Relaxed crystal structures

K3InP2 (Ibam), relaxed in HSEsol:
{"group": "Ibam", "cell": {"a": 7.607, "b": 14.367, "c": 6.745}, "sites": [["K", "4a", 0, 0, 0.25], ["K", "8j", 0.1965, 0.3149, 0], ["In", "4b", 0.5, 0, 0.25], ["P", "8j", 0.1895, 0.5964, 0]]}

K2SiP2 (Ibam), relaxed in HSEsol:
{"group": "Ibam", "cell": {"a": 6.811, "b": 12.831, "c": 6.06}, "sites": [["K", "8j", 0.1616, 0.3541, 0], ["Si", "4a", 0, 0, 0.25], ["P", "8j", 0.1652, 0.0967, 0]]}

K2PdP2 (Cmcm), relaxed in HSEsol:
{"group": "Cmcm", "cell": {"a": 6.285, "b": 13.993, "c": 5.859}, "sites": [["K", "4c", 0, 0.4228, 0.25], ["K", "4c", 0, 0.7888, 0.25], ["Pd", "4a", 0, 0, 0], ["P", "8g", 0.1713, 0.1103, 0.25]]}

KCaP (P-6m2), relaxed in HSEsol:
{"group": "P-6m2", "cell": {"a": 4.742, "c": 5.171}, "sites": [["K", "1a", 0, 0, 0], ["Ca", "1d", "1/3", "2/3", 0.5], ["P", "1f", "2/3", "1/3", 0.5]]}

KCaP (P63/mmc), relaxed in HSEsol:
{"group": "P6_3/mmc", "cell": {"a": 5.136, "c": 6.456}, "sites": [["K", "2a", 0, 0, 0], ["Ca", "2c", "1/3", "2/3", 0.25], ["P", "2d", "1/3", "2/3", 0.75]]}

KHgP (P-6m2), relaxed in HSEsol:
{"group": "P-6m2", "cell": {"a": 4.329, "c": 5.046}, "sites": [["K", "1a", 0, 0, 0], ["Hg", "1d", "1/3", "2/3", 0.5], ["P", "1f", "2/3", "1/3", 0.5]]}

K2Cd2InP3 (Amm2), relaxed in HSEsol:
{"group": "Amm2", "cell": {"a": 5.232, "b": 12.768, "c": 7.422}, "sites": [["K", "4d", 0, 0.1713, 0.1667], ["In", "2b", 0.5, 0, -0.0284], ["Cd", "4e", 0.5, 0.3454, 0.0043], ["P", "2b", 0.5, 0, 0.3058], ["P", "4e", 0.5, 0.1734, 0.834]]}
